Relaxed structures from a DFT study of C at the asymmetric 82° grain boundary (-1 3 -2)/(-1 0 1) in C54 TiSi2

They can include metastable forms and reference structures, such as a clean host or a free molecule. Learned potentials proposed many of the starting structures, and made any amorphous part.

A form of the boundary (C8Si120Ti60), relaxed in r2SCAN:
188
Lattice="8.2465 0 0.0077 0.0123 9.7648 -0.0056 1.955 1.7553 31.668" pbc="T T T"
Si 2.745 6.403 0.537
Si 5.525 6.369 0.483
Ti 8.258 6.39 0.513
Si 0.688 8.842 0.533
Si 3.466 8.817 0.482
Ti 6.198 8.822 0.514
Si 3.459 2.084 1.529
Si 1.398 4.525 1.549
Si 0.682 2.105 1.592
Ti 6.195 2.1 1.561
Ti 4.131 4.543 1.585
Si 6.861 4.56 1.597
Si 7.595 0.199 2.536
Ti 2.075 0.213 2.579
Si 4.812 0.225 2.595
Si 1.418 7.528 2.558
Ti 4.155 7.54 2.583
Si 6.879 7.561 2.618
Ti 2.086 3.272 3.645
Si 7.593 3.257 3.602
Si 4.827 3.266 3.671
Si 2.749 5.737 3.693
Si 5.538 5.69 3.65
Ti 8.275 5.716 3.681
Si 3.491 1.342 4.557
Si 0.681 1.374 4.624
Ti 6.224 1.35 4.618
Si 5.552 8.662 4.627
Si 2.769 8.706 4.677
Ti 8.28 8.686 4.651
Si 3.485 4.463 5.706
Si 0.706 4.469 5.771
Ti 6.207 4.454 5.751
Si 1.427 6.872 5.779
Ti 4.16 6.911 5.874
Si 6.9 6.911 5.877
Ti 2.113 2.497 6.561
Si 4.843 2.527 6.589
Si 7.596 2.469 6.561
Si 1.437 9.774 6.697
Si 6.919 9.824 6.738
Ti 4.167 9.876 6.692
Si 5.582 8.051 7.82
Si 7.643 5.526 7.935
Si 4.782 5.614 7.923
Ti 2.061 5.655 7.926
Ti 8.342 8.032 8.018
Si 2.786 8.176 8.048
Si 0.695 3.533 8.459
Si 3.522 3.473 8.482
Si 2.658 1.137 8.6
Si 5.602 1.223 8.579
Ti 6.168 3.643 8.641
Ti 8.243 1.179 8.702
C 2.147 4.257 9.501
C 8.536 6.332 9.53
C 5.848 8.189 9.667
C 8.412 9.047 10.08
Ti 4.099 9.74 10.382
Ti 1.911 7.553 10.516
Si 6.726 9.885 10.483
Si 4.875 2.481 10.637
Ti 3.981 4.922 10.582
Si 7.349 7.396 10.562
Si 7.498 2.522 10.694
Ti 2.041 2.612 10.702
Si 6.746 4.875 10.707
Si 4.585 7.306 10.736
Si 1.186 5.17 10.803
Si 1.54 10.004 10.831
Ti 8.189 8.746 12.637
Si 3.424 1.303 12.685
Ti 6.16 1.362 12.692
Si 5.394 3.806 12.729
Ti 8.227 3.877 12.716
Si 3.303 6.204 12.744
Ti 6.145 6.274 12.691
Si 2.727 8.646 12.725
Si 5.399 8.697 12.704
Si 8.895 1.419 12.778
Si 2.776 3.792 12.778
Si 8.904 6.342 12.857
Si 1.312 2.663 14.807
Ti 4.085 2.653 14.784
Si 6.87 2.667 14.783
Ti 2.019 5.121 14.803
Si 4.818 5.106 14.805
Si 7.461 5.116 14.804
Si 1.325 7.583 14.837
Ti 4.083 7.554 14.784
Si 6.869 7.565 14.78
Ti 2.063 10 14.783
Si 4.838 9.987 14.799
Si 7.505 9.984 14.783
Si 8.919 3.919 16.83
Si 2.739 1.518 16.884
Si 5.405 1.515 16.868
Ti 8.18 1.502 16.884
Si 3.375 3.937 16.888
Ti 6.161 3.948 16.883
Si 2.783 6.386 16.863
Si 5.425 6.396 16.862
Ti 8.224 6.381 16.864
Si 3.374 8.835 16.884
Ti 6.158 8.849 16.883
Si 8.931 8.839 16.86
Si 1.34 5.16 18.81
Si 7.516 2.856 18.943
Si 6.94 5.298 18.923
Si 4.85 7.696 18.938
Si 7.467 7.71 18.889
Si 1.349 10.083 18.889
Ti 2.055 2.756 19.03
Si 4.844 2.805 18.963
Ti 4.098 5.228 18.976
Ti 2.016 7.625 18.951
Ti 4.083 10.14 18.975
Si 6.82 10.199 18.982
Si 8.703 1.498 20.836
Si 5.659 4.196 20.931
Si 9.057 6.332 20.864
Si 3.497 6.627 20.96
Ti 8.202 8.89 20.965
Si 2.746 8.98 20.973
Si 5.369 9.021 21.03
Si 2.895 4.106 21.105
Ti 6.263 6.58 21.085
Si 3.518 1.617 21.184
Ti 8.333 3.949 21.151
Ti 6.145 1.762 21.285
C 1.831 2.455 21.587
C 4.396 3.313 22
C 1.708 5.17 22.137
C 8.096 7.245 22.166
Ti 4.076 7.859 23.026
Ti 2 10.323 22.965
Si 4.642 10.279 23.088
Si 7.585 10.365 23.067
Si 6.721 8.029 23.185
Si 9.549 7.969 23.208
Si 7.457 3.326 23.619
Ti 1.901 3.47 23.649
Ti 8.182 5.847 23.741
Si 5.462 5.888 23.744
Si 2.601 5.976 23.732
Si 4.662 3.451 23.847
Si 3.324 1.678 24.93
Ti 6.077 1.626 24.975
Si 8.806 1.728 24.97
Si 2.648 9.033 25.106
Si 5.401 8.975 25.078
Ti 8.131 9.005 25.106
Si 3.343 4.591 25.79
Ti 6.083 4.591 25.793
Si 8.816 4.63 25.888
Ti 4.037 7.048 25.916
Si 9.538 7.033 25.896
Si 6.759 7.039 25.961
Ti 1.963 2.816 27.016
Si 4.691 2.84 27.04
Si 7.475 2.796 26.99
Si 9.562 10.128 27.043
Ti 4.019 10.152 27.049
Si 6.752 10.16 27.11
Ti 1.969 5.786 27.986
Si 4.705 5.812 28.017
Si 7.495 5.765 27.974
Si 5.417 8.236 27.996
Ti 8.158 8.23 28.022
Si 2.651 8.245 28.065
Si 3.365 3.941 29.049
Ti 6.089 3.962 29.084
Si 8.826 3.974 29.109
Si 2.649 11.303 29.132
Si 5.432 11.277 29.073
Ti 8.169 11.289 29.088
Si 3.382 6.942 30.07
Ti 6.113 6.959 30.082
Si 8.845 6.977 30.119
Ti 4.049 9.402 30.106
Si 6.785 9.418 30.138
Si 9.562 9.397 30.076
Si 9.556 2.66 31.134
Si 7.499 5.099 31.13
Ti 4.046 2.68 31.153
Si 6.777 2.685 31.186
Ti 1.986 5.112 31.154
Si 4.718 5.133 31.184

A form of the boundary (C8Si120Ti60), relaxed in r2SCAN:
188
Lattice="8.2465 0 0.0023 0.0123 9.7648 -0.0053 2.0197 1.9523 31.535" pbc="T T T"
Si 2.742 6.407 0.543
Si 5.524 6.375 0.488
Ti 8.258 6.394 0.514
Si 0.688 8.844 0.538
Si 3.467 8.818 0.487
Ti 6.199 8.827 0.514
Si 3.452 2.083 1.533
Si 1.396 4.525 1.542
Si 0.684 2.109 1.591
Ti 6.189 2.104 1.568
Ti 4.131 4.538 1.569
Si 6.866 4.557 1.584
Si 7.592 0.203 2.54
Ti 2.069 0.216 2.595
Si 4.801 0.233 2.596
Si 1.42 7.525 2.556
Ti 4.155 7.54 2.591
Si 6.892 7.554 2.599
Ti 2.076 3.271 3.641
Si 7.589 3.258 3.595
Si 5.543 5.671 3.617
Si 4.798 3.275 3.674
Si 2.748 5.726 3.685
Ti 8.278 5.703 3.678
Si 3.462 1.363 4.599
Ti 6.21 1.373 4.618
Si 5.576 8.675 4.596
Ti 8.311 8.696 4.644
Si 0.689 1.396 4.66
Si 2.776 8.698 4.685
Si 0.717 4.447 5.748
Si 3.463 4.416 5.684
Ti 6.189 4.454 5.746
Si 1.449 6.826 5.809
Ti 4.182 6.859 5.756
Si 6.948 6.872 5.752
Si 7.588 2.522 6.589
Ti 2.063 2.534 6.749
Si 4.79 2.543 6.667
Si 1.428 9.809 6.651
Ti 4.179 9.867 6.69
Si 6.957 9.894 6.688
Si 5.615 8.067 7.497
Si 4.658 5.631 7.934
Ti 8.348 8.047 8.023
Si 2.904 8.097 7.994
Ti 2.025 5.573 8.058
Si 7.328 5.735 8.282
Si 3.595 3.502 8.538
Si 8.712 3.602 8.52
Si 2.696 0.978 8.619
Si 5.606 1.146 8.603
Ti 6.158 3.639 8.601
Ti 8.26 1.151 8.685
C 6.415 7.417 8.976
C 3.612 6.685 9.231
C 8.81 6.31 9.494
C 8.328 9.086 10.119
Si 5.004 7.47 10.346
Ti 2.049 7.49 10.443
Ti 2.053 2.699 10.462
Ti 3.987 5.063 10.536
Si 7.582 7.324 10.482
Ti 4.114 9.902 10.522
Si 4.843 2.573 10.593
Si 7.548 2.6 10.647
Si 6.746 10.076 10.582
Si 6.655 4.863 10.679
Si 1.29 5.057 10.735
Si 1.542 10.047 10.77
Ti 6.19 6.376 12.573
Si 2.821 8.761 12.63
Si 5.421 8.809 12.603
Ti 8.221 8.817 12.577
Si 3.386 1.449 12.654
Ti 6.164 1.496 12.695
Si 8.935 1.516 12.707
Si 2.768 3.869 12.673
Si 5.398 3.916 12.711
Ti 8.208 3.955 12.67
Si 3.383 6.334 12.651
Si 8.956 6.378 12.735
Ti 4.1 2.767 14.734
Ti 2.053 5.207 14.726
Si 4.825 5.208 14.746
Si 7.498 5.218 14.742
Ti 4.115 7.643 14.703
Si 1.342 7.66 14.741
Si 6.895 7.655 14.697
Ti 2.077 10.086 14.707
Si 4.871 10.09 14.728
Si 7.516 10.089 14.719
Si 1.321 2.759 14.763
Si 6.891 2.776 14.757
Si 2.772 1.611 16.817
Si 5.416 1.61 16.808
Ti 8.21 1.614 16.829
Si 3.392 4.045 16.838
Si 8.945 4.04 16.794
Ti 6.172 4.056 16.832
Si 2.789 6.482 16.793
Si 5.462 6.492 16.789
Ti 8.234 6.493 16.81
Si 3.396 8.924 16.779
Ti 6.187 8.932 16.801
Si 8.966 8.941 16.773
Si 1.331 5.322 18.8
Si 4.889 7.784 18.825
Si 1.352 10.184 18.829
Ti 4.123 10.204 18.84
Si 4.866 2.891 18.933
Si 7.467 2.939 18.905
Si 6.905 5.366 18.885
Ti 2.079 7.745 18.865
Si 7.519 7.831 18.863
Si 6.901 10.251 18.882
Ti 2.066 2.883 18.959
Ti 4.097 5.324 18.962
Si 8.745 1.653 20.765
Si 8.997 6.643 20.8
Si 3.632 6.837 20.857
Si 2.739 9.1 20.888
Si 5.444 9.127 20.943
Si 3.541 1.624 20.953
Ti 6.173 1.798 21.014
Ti 6.3 6.637 21
Ti 8.238 4.21 21.093
Si 2.705 4.376 21.053
Ti 8.234 9.001 21.074
Si 5.283 4.23 21.189
C 1.959 2.614 21.416
C 1.477 5.389 22.041
C 6.675 5.015 22.304
C 3.872 4.283 22.56
Ti 4.129 8.06 22.935
Ti 2.027 10.549 22.851
Si 4.681 10.554 22.933
Si 7.591 10.722 22.916
Si 1.575 8.098 23.015
Si 6.693 8.198 22.997
Si 2.959 5.965 23.253
Si 7.383 3.603 23.542
Ti 1.939 3.653 23.512
Ti 8.262 6.127 23.477
Si 5.629 6.069 23.602
Si 4.672 3.633 24.039
Si 3.33 1.806 24.848
Ti 6.109 1.832 24.845
Ti 8.224 9.166 24.786
Si 8.859 1.891 24.884
Si 2.699 9.178 24.947
Si 5.497 9.157 24.868
Si 8.838 4.874 25.726
Si 3.339 4.828 25.784
Ti 6.105 4.841 25.78
Ti 4.098 7.246 25.789
Si 9.57 7.253 25.787
Si 6.824 7.284 25.851
Ti 1.976 3.004 26.891
Si 4.711 3.025 26.939
Si 7.511 3.002 26.851
Ti 4.077 10.326 26.917
Si 6.825 10.337 26.937
Si 9.598 10.303 26.875
Ti 2.009 5.997 27.857
Si 4.744 6.029 27.919
Si 7.539 5.974 27.851
Si 2.698 8.442 27.941
Si 5.489 8.425 27.862
Ti 8.211 8.429 27.895
Si 3.395 4.146 28.937
Ti 6.133 4.16 28.944
Si 5.486 11.467 28.94
Ti 8.218 11.484 28.941
Si 8.868 4.175 28.98
Si 2.695 11.496 28.995
Si 9.603 9.591 29.945
Si 3.421 7.143 29.951
Ti 6.156 7.162 29.967
Si 8.891 7.175 29.994
Ti 4.098 9.596 29.967
Si 6.835 9.617 30.003
Ti 4.089 2.873 31.022
Si 6.82 2.882 31.048
Si 9.599 2.856 30.998
Ti 2.029 5.306 31.021
Si 4.763 5.325 31.047
Si 7.545 5.293 30.993

A form of the boundary (C8Si120Ti60), relaxed in r2SCAN:
188
Lattice="8.2465 0 0.0029 0.0123 9.7648 0.0049 2.2537 2.2216 31.7212" pbc="T T T"
Si 2.747 6.404 0.533
Si 5.524 6.372 0.485
Ti 8.26 6.392 0.514
Si 0.688 8.844 0.532
Si 3.466 8.818 0.481
Ti 6.196 8.824 0.512
Si 3.456 2.085 1.534
Si 1.404 4.52 1.537
Si 0.68 2.113 1.595
Ti 6.186 2.098 1.575
Ti 4.133 4.538 1.573
Si 6.865 4.553 1.589
Si 7.586 0.204 2.543
Si 1.421 7.529 2.543
Ti 2.073 0.222 2.598
Si 4.8 0.235 2.611
Ti 4.158 7.543 2.576
Si 6.888 7.556 2.603
Si 7.586 3.245 3.601
Si 5.544 5.679 3.616
Ti 8.287 5.684 3.635
Ti 2.081 3.271 3.65
Si 4.811 3.275 3.692
Si 2.758 5.727 3.669
Si 3.472 1.366 4.613
Si 5.571 8.677 4.613
Ti 8.3 8.699 4.633
Si 0.686 1.397 4.653
Ti 6.213 1.364 4.66
Si 2.759 8.682 4.657
Si 3.471 4.439 5.706
Ti 6.174 4.445 5.74
Si 1.408 6.788 5.674
Si 6.909 6.864 5.666
Si 0.661 4.449 5.775
Ti 4.181 6.898 5.797
Si 7.596 2.514 6.627
Si 1.369 9.846 6.659
Ti 4.174 9.812 6.719
Si 7.004 9.825 6.706
Si 4.792 2.548 6.765
Ti 2.079 2.555 6.75
Si 2.647 7.997 7.61
Si 7.532 5.605 7.755
Si 5.778 7.913 7.814
Ti 2.008 5.606 7.987
Si 4.737 5.752 8.016
Ti 8.34 8.001 8.01
Si 3.608 3.637 8.581
Si 8.774 3.66 8.594
Si 2.617 1.186 8.747
Si 5.73 1.213 8.707
Ti 6.203 3.715 8.655
C 4.854 9.28 8.74
Ti 8.274 1.218 8.752
C 3.413 9.24 8.819
C 8.916 6.5 9.509
C 8.342 9.148 10.18
Ti 2.251 7.762 10.428
Ti 2.127 2.842 10.604
Ti 4.149 5.185 10.574
Si 7.687 7.414 10.561
Si 4.931 2.721 10.698
Si 7.65 2.732 10.733
Si 6.826 5 10.684
Si 1.453 5.271 10.697
Si 4.966 7.607 10.744
Ti 4.189 10.044 10.698
Si 6.877 10.225 10.759
Si 1.528 10.215 10.925
Ti 6.36 6.519 12.634
Si 2.908 4.047 12.733
Ti 8.356 4.118 12.722
Si 3.527 6.482 12.706
Si 2.897 8.897 12.749
Ti 8.332 8.951 12.697
Si 3.474 1.619 12.784
Ti 6.272 1.641 12.815
Si 9.011 1.664 12.834
Si 5.526 4.074 12.762
Si 9.118 6.538 12.771
Si 5.573 8.948 12.771
Si 1.455 2.931 14.849
Ti 4.227 2.93 14.821
Si 7.021 2.94 14.84
Ti 2.184 5.366 14.804
Si 4.956 5.36 14.825
Si 7.643 5.366 14.817
Si 1.433 7.801 14.83
Ti 4.214 7.78 14.813
Si 7.017 7.789 14.8
Ti 2.171 10.235 14.815
Si 4.962 10.231 14.837
Si 7.611 10.232 14.827
Si 2.913 1.77 16.892
Si 5.562 1.771 16.883
Ti 8.353 1.767 16.904
Si 3.506 4.214 16.919
Ti 6.31 4.222 16.907
Si 9.091 4.201 16.889
Si 2.881 6.636 16.903
Si 5.568 6.642 16.894
Ti 8.339 6.636 16.915
Si 3.503 9.062 16.879
Ti 6.297 9.072 16.898
Si 9.068 9.071 16.87
Si 4.951 3.054 18.948
Si 1.406 5.464 18.948
Si 1.512 10.338 18.886
Ti 4.252 10.361 18.905
Si 7.049 10.383 18.935
Ti 2.192 3.051 19.022
Si 7.627 3.105 18.971
Si 6.996 5.52 19.014
Ti 2.167 7.884 18.998
Si 4.998 7.929 18.958
Si 7.615 7.955 18.986
Ti 4.164 5.483 19.086
Si 8.996 1.787 20.795
Si 3.647 1.777 20.96
Ti 6.334 1.958 21.021
Si 5.558 4.396 20.975
Si 9.071 6.731 21.022
Si 3.698 7.002 21.035
Si 2.873 9.271 20.986
Si 5.593 9.282 21.022
Ti 6.375 6.817 21.145
Ti 8.397 9.161 21.115
Si 2.837 4.589 21.158
Ti 8.273 4.241 21.291
C 2.182 2.855 21.539
C 1.607 5.503 22.21
C 7.11 2.762 22.9
C 5.67 2.723 22.979
Ti 2.25 10.785 22.967
Si 4.794 10.789 23.012
Si 7.907 10.816 22.973
Si 1.75 8.342 23.125
Ti 4.32 8.287 23.064
Si 6.916 8.365 23.139
Ti 2.184 4.001 23.709
Si 5.786 6.25 23.703
Ti 8.515 6.396 23.732
Si 4.746 4.089 23.906
Si 2.992 6.397 23.964
Si 7.876 4.006 24.109
Si 3.519 2.177 25.013
Ti 6.35 2.19 25
Ti 8.445 9.447 24.969
Si 5.732 9.454 24.955
Si 9.155 2.156 25.06
Si 2.928 9.488 25.093
Ti 6.343 5.104 25.922
Si 9.863 7.554 25.944
Si 9.115 5.214 26.045
Ti 4.35 7.558 25.979
Si 7.052 7.563 26.013
Si 3.614 5.138 26.053
Ti 2.224 3.304 27.086
Si 4.953 3.325 27.107
Si 7.765 3.32 27.062
Ti 4.31 10.638 27.059
Si 7.052 10.637 27.107
Si 9.837 10.605 27.067
Si 5.713 8.728 28.028
Ti 2.237 6.318 28.085
Si 4.979 6.323 28.104
Si 7.766 6.275 28.05
Ti 8.443 8.731 28.069
Si 2.938 8.757 28.119
Si 3.635 4.447 29.116
Ti 6.365 4.459 29.144
Si 5.724 11.767 29.108
Ti 8.451 11.78 29.122
Si 9.102 4.473 29.177
Si 2.938 11.798 29.176
Si 3.659 7.45 30.131
Ti 6.391 7.464 30.146
Ti 4.338 9.904 30.144
Si 9.844 9.889 30.124
Si 9.12 7.482 30.182
Si 7.068 9.917 30.186
Ti 4.328 3.179 31.208
Si 7.058 3.185 31.239
Si 9.835 3.158 31.188
Ti 2.264 5.61 31.205
Si 5 5.63 31.235
Si 7.777 5.598 31.187

A form of the boundary (C8Si120Ti60), relaxed in r2SCAN:
188
Lattice="8.2465 0 -0.0013 0.0123 9.7648 0.0002 1.8473 2.1175 31.7156" pbc="T T T"
Si 2.743 6.409 0.539
Si 5.526 6.374 0.486
Ti 8.261 6.392 0.511
Si 0.687 8.846 0.54
Si 3.467 8.819 0.485
Ti 6.2 8.827 0.514
Si 3.447 2.084 1.532
Si 1.402 4.522 1.537
Si 0.681 2.106 1.592
Ti 6.188 2.096 1.569
Ti 4.131 4.538 1.567
Si 6.867 4.55 1.582
Ti 2.066 0.217 2.597
Si 4.795 0.236 2.599
Si 7.593 0.198 2.554
Si 1.417 7.527 2.558
Ti 4.154 7.544 2.585
Si 6.893 7.548 2.597
Si 7.592 3.246 3.59
Ti 2.072 3.277 3.648
Si 5.54 5.671 3.605
Si 4.796 3.268 3.674
Si 2.754 5.732 3.681
Ti 8.287 5.695 3.662
Si 3.45 1.372 4.587
Ti 6.216 1.371 4.641
Si 5.591 8.672 4.572
Si 0.685 1.401 4.687
Si 2.763 8.684 4.675
Ti 8.303 8.688 4.677
Si 3.465 4.446 5.695
Ti 6.187 4.41 5.703
Si 6.941 6.803 5.653
Si 0.672 4.47 5.776
Si 1.454 6.83 5.828
Ti 4.191 6.879 5.791
Si 7.585 2.507 6.613
Ti 2.045 2.577 6.711
Si 4.772 2.564 6.683
Si 1.433 9.824 6.691
Ti 4.194 9.83 6.653
Si 6.926 9.874 6.76
Si 5.852 7.802 7.54
Si 7.513 5.625 7.975
Si 4.705 5.702 8.039
Si 2.983 8.083 8.018
Ti 8.388 8.056 8.042
Ti 2.02 5.589 8.094
Si 3.548 3.545 8.577
Si 8.722 3.611 8.569
Ti 6.12 3.669 8.638
Si 2.539 1.16 8.7
Si 5.546 1.151 8.665
C 3.999 9.76 8.674
Ti 8.172 1.187 8.753
C 3.658 6.815 9.339
C 8.641 6.396 9.522
C 8.184 9.107 10.162
Si 7.429 7.408 10.548
Ti 1.96 7.552 10.514
Ti 1.977 2.784 10.595
Ti 3.945 5.152 10.596
Si 4.84 7.659 10.622
Si 4.797 2.687 10.678
Si 7.474 2.65 10.721
Si 6.655 4.935 10.694
Ti 4.017 10.05 10.699
Si 6.656 10.137 10.692
Si 1.174 5.148 10.759
Si 1.407 10.104 10.858
Ti 6.107 6.465 12.611
Ti 8.132 4.037 12.737
Si 3.311 6.441 12.728
Si 2.69 8.837 12.747
Ti 8.125 8.892 12.675
Si 3.264 1.567 12.788
Ti 6.078 1.581 12.788
Si 8.836 1.59 12.795
Si 2.69 3.988 12.752
Si 5.323 4.012 12.782
Si 8.888 6.464 12.773
Si 5.339 8.903 12.798
Si 1.234 2.862 14.843
Ti 4.015 2.873 14.828
Si 6.81 2.867 14.833
Ti 1.968 5.304 14.816
Si 4.732 5.303 14.829
Si 7.424 5.302 14.814
Si 1.231 7.744 14.823
Ti 4.011 7.73 14.813
Si 6.806 7.726 14.787
Ti 1.965 10.177 14.814
Si 4.755 10.183 14.837
Si 7.412 10.168 14.816
Si 2.689 1.715 16.9
Si 5.347 1.7 16.879
Ti 8.136 1.706 16.902
Si 8.87 4.139 16.893
Si 3.295 4.157 16.928
Ti 6.09 4.153 16.903
Si 2.677 6.581 16.902
Si 5.369 6.58 16.886
Ti 8.134 6.578 16.9
Si 3.291 9.016 16.883
Ti 6.086 9.01 16.888
Si 8.868 9.021 16.873
Si 4.762 2.98 18.918
Si 1.213 5.419 18.943
Si 4.779 7.871 18.934
Si 1.265 10.293 18.921
Ti 4.024 10.302 18.928
Si 6.837 10.316 18.928
Ti 1.977 2.991 19.041
Si 7.411 3.046 18.969
Si 6.79 5.442 18.988
Ti 1.969 7.846 18.979
Si 7.411 7.895 18.964
Ti 3.995 5.418 19.105
Si 8.694 1.779 20.858
Si 3.446 1.746 21.024
Ti 6.084 1.833 21.017
Si 8.927 6.735 20.957
Si 3.447 6.948 21.022
Si 2.627 9.233 20.995
Si 5.305 9.196 21.038
Si 5.262 4.224 21.094
Ti 6.157 6.731 21.119
Ti 8.124 9.099 21.121
Ti 8.141 4.331 21.202
Si 2.672 4.475 21.167
C 1.917 2.776 21.554
C 1.461 5.487 22.194
C 6.444 5.068 22.377
C 6.102 2.123 23.042
Ti 1.929 10.696 22.963
Si 7.563 10.723 23.016
Ti 3.982 8.213 23.077
Si 1.38 8.272 23.147
Si 6.553 8.338 23.139
Si 4.555 10.732 23.051
Ti 8.081 6.294 23.621
Ti 1.714 3.827 23.674
Si 7.118 3.8 23.698
Si 5.397 6.181 23.677
Si 2.589 6.258 23.741
Si 4.25 4.081 24.176
Si 3.175 2.009 24.956
Si 8.669 2.058 25.025
Si 5.329 9.319 25.033
Ti 8.056 9.306 25.005
Ti 5.907 2.053 25.063
Si 2.516 9.376 25.103
Ti 5.91 5.004 25.925
Si 8.647 5.053 25.888
Si 9.43 7.413 25.94
Si 6.636 7.437 26.021
Ti 3.914 7.472 26.012
Si 3.16 5.079 26.063
Ti 1.799 3.195 27.039
Si 7.338 3.199 27.041
Si 9.417 10.482 27.029
Si 4.51 3.211 27.144
Ti 3.885 10.512 27.075
Si 6.651 10.511 27.129
Si 7.347 6.151 28.035
Si 5.305 8.614 28.042
Ti 1.814 6.188 28.054
Si 4.561 6.212 28.111
Si 2.509 8.637 28.126
Ti 8.03 8.606 28.067
Si 3.209 4.335 29.119
Ti 5.947 4.339 29.131
Si 5.307 11.647 29.117
Ti 8.035 11.666 29.119
Si 8.684 4.356 29.158
Si 2.508 11.685 29.162
Si 3.234 7.333 30.134
Ti 5.97 7.345 30.149
Ti 3.913 9.787 30.147
Si 9.421 9.777 30.124
Si 8.699 7.361 30.179
Si 6.655 9.799 30.184
Si 9.414 3.037 31.176
Ti 3.902 3.056 31.202
Si 6.635 3.064 31.231
Ti 1.84 5.491 31.205
Si 4.575 5.509 31.229
Si 7.358 5.474 31.177
